Relaxed structures: LaAs5

In LaAs5, one As atom in 30 (5-fold site) was replaced by P or Pb. All runs used one cell of 36 atoms, in which the atoms and the lattice relaxed.

P substituting for As (5-fold site) in LaAs5 (P21/m), 1 in 30, relaxed in r2SCAN:
36
Lattice="-6.807 -0.0026 5.6646 7.8935 -0.0021 5.7793 0.0005 10.4046 -0.0044" pbc="T T T"
As 0.612 4.636 2.232
P 0.714 0.607 2.272
La -0.133 7.859 2.376
La -1.724 2.545 3.324
La 3.097 2.6 3.338
As -2.51 5.758 3.454
As 2.371 5.79 3.496
As -2.553 9.817 3.47
As 2.348 9.829 3.461
As -5.432 7.782 5.327
As -0.539 7.795 5.36
As 4.376 7.825 5.406
As -3.624 6.16 5.6
As 1.266 6.172 5.646
As -3.645 9.414 5.627
As 1.26 9.425 5.628
As 6.163 6.185 5.682
As 6.176 9.449 5.686
As -5.116 0.945 5.838
As -0.184 0.965 5.798
As 4.722 0.986 5.837
As -5.078 4.219 5.752
As -0.18 4.221 5.792
As 4.715 4.234 5.821
As -3.292 2.576 6.018
As 1.617 2.591 6.073
As 6.52 2.615 6.112
As -1.294 0.569 7.942
As -1.286 4.603 7.943
As 3.599 0.578 7.979
As 3.608 4.627 7.969
La -2.038 7.789 8.074
La 2.858 7.794 8.113
La 1.233 2.613 9.072
As 0.461 5.792 9.193
As 0.477 9.832 9.2

P substituting for As (5-fold site) in LaAs5 (P21/m), 1 in 30, relaxed in PBEsol:
36
Lattice="-6.6927 -0.0037 5.6692 7.5359 0.0024 5.5136 0.0045 10.3129 -0.0016" pbc="T T T"
P 0.61 0.644 2.202
As 0.505 4.566 2.158
La -0.163 7.798 2.38
La -1.743 2.514 3.229
La 2.923 2.585 3.161
As -2.439 5.752 3.44
As 2.264 5.786 3.397
As 2.261 9.726 3.362
As -2.5 9.69 3.466
As 4.037 7.753 5.242
As -5.458 7.708 5.346
As -0.717 7.738 5.291
As 5.891 6.155 5.507
As 1.154 9.32 5.545
As 5.893 9.346 5.502
As -0.292 0.981 5.63
As 4.444 1.007 5.568
As -0.311 4.162 5.62
As 4.447 4.176 5.557
As -3.579 6.132 5.602
As 1.137 6.139 5.563
As -3.614 9.312 5.636
As -5.035 4.164 5.674
As -5.095 0.959 5.757
As 6.311 2.592 5.833
As -3.2 2.541 5.919
As 1.56 2.581 5.888
As 3.292 0.605 7.721
As 3.33 4.532 7.729
As -1.431 0.615 7.785
As -1.435 4.529 7.788
La 2.636 7.717 7.943
La -2.107 7.731 7.995
La 1.023 2.581 8.811
As 0.322 5.773 9.007
As 0.338 9.697 9.007

Pb substituting for As (5-fold site) in LaAs5 (P21/m), 1 in 30, relaxed in r2SCAN:
36
Lattice="-6.873 -0.0058 5.6766 7.9656 -0.0243 5.789 -0.0148 10.449 -0.0271" pbc="T T T"
Pb 0.354 0.704 2.235
As 0.695 4.425 2.318
La -0.156 7.544 2.391
La -2.037 2.73 3.319
As -2.529 9.762 3.379
As 2.33 9.762 3.414
La 3.397 2.648 3.472
As -2.655 5.842 3.49
As 2.37 5.799 3.479
As -5.515 7.869 5.341
As -0.519 7.848 5.377
As 4.45 7.795 5.42
As -5.05 1.035 5.563
As 1.264 6.194 5.642
As -3.681 9.499 5.554
As 1.314 9.458 5.62
As -3.731 6.227 5.659
As 6.241 6.159 5.698
As 6.272 9.447 5.68
As 4.756 0.897 5.823
As -0.15 0.965 5.755
As -5.122 4.217 5.788
As -0.189 4.236 5.783
As 4.722 4.267 5.865
As -3.28 2.637 6.118
As 1.629 2.616 6.065
As 6.491 2.606 6.069
As -1.25 0.583 7.943
As -1.294 4.701 7.928
As 3.722 0.583 8.017
As 3.573 4.648 8
La -2.09 7.889 8.082
La 2.862 7.854 8.12
La 1.239 2.54 9.065
As 0.509 5.728 9.247
As 0.461 9.826 9.173

Pb substituting for As (5-fold site) in LaAs5 (P21/m), 1 in 30, relaxed in PBEsol:
36
Lattice="-6.7452 0.0099 5.685 7.5946 -0.0267 5.5275 -0.0267 10.3733 -0.0131" pbc="T T T"
Pb 0.304 0.716 2.173
As 0.607 4.343 2.252
La -0.211 7.505 2.394
La -2.023 2.76 3.24
La 3.222 2.623 3.293
As 2.262 9.66 3.344
As 2.289 5.787 3.375
As -2.462 9.682 3.398
As -2.625 5.854 3.513
As -0.714 7.797 5.303
As 4.104 7.753 5.289
As -5.542 7.827 5.375
As -4.985 1.04 5.49
As 5.933 6.126 5.514
As 1.148 6.188 5.537
As 1.171 9.381 5.539
As 5.981 9.373 5.529
As 4.446 0.9 5.595
As -0.286 0.986 5.576
As -0.286 4.191 5.588
As 4.393 4.234 5.645
As -3.635 9.401 5.584
As -5.091 4.163 5.705
As -3.715 6.207 5.697
As 6.216 2.605 5.789
As 1.571 2.588 5.878
As -3.178 2.634 6.02
As -1.414 4.61 7.747
As -1.421 0.59 7.77
As 3.392 0.609 7.8
As 3.214 4.622 7.786
La -2.121 7.789 8.03
La 2.617 7.812 7.967
La 0.987 2.55 8.793
As 0.352 5.754 9.049
As 0.308 9.755 9.013
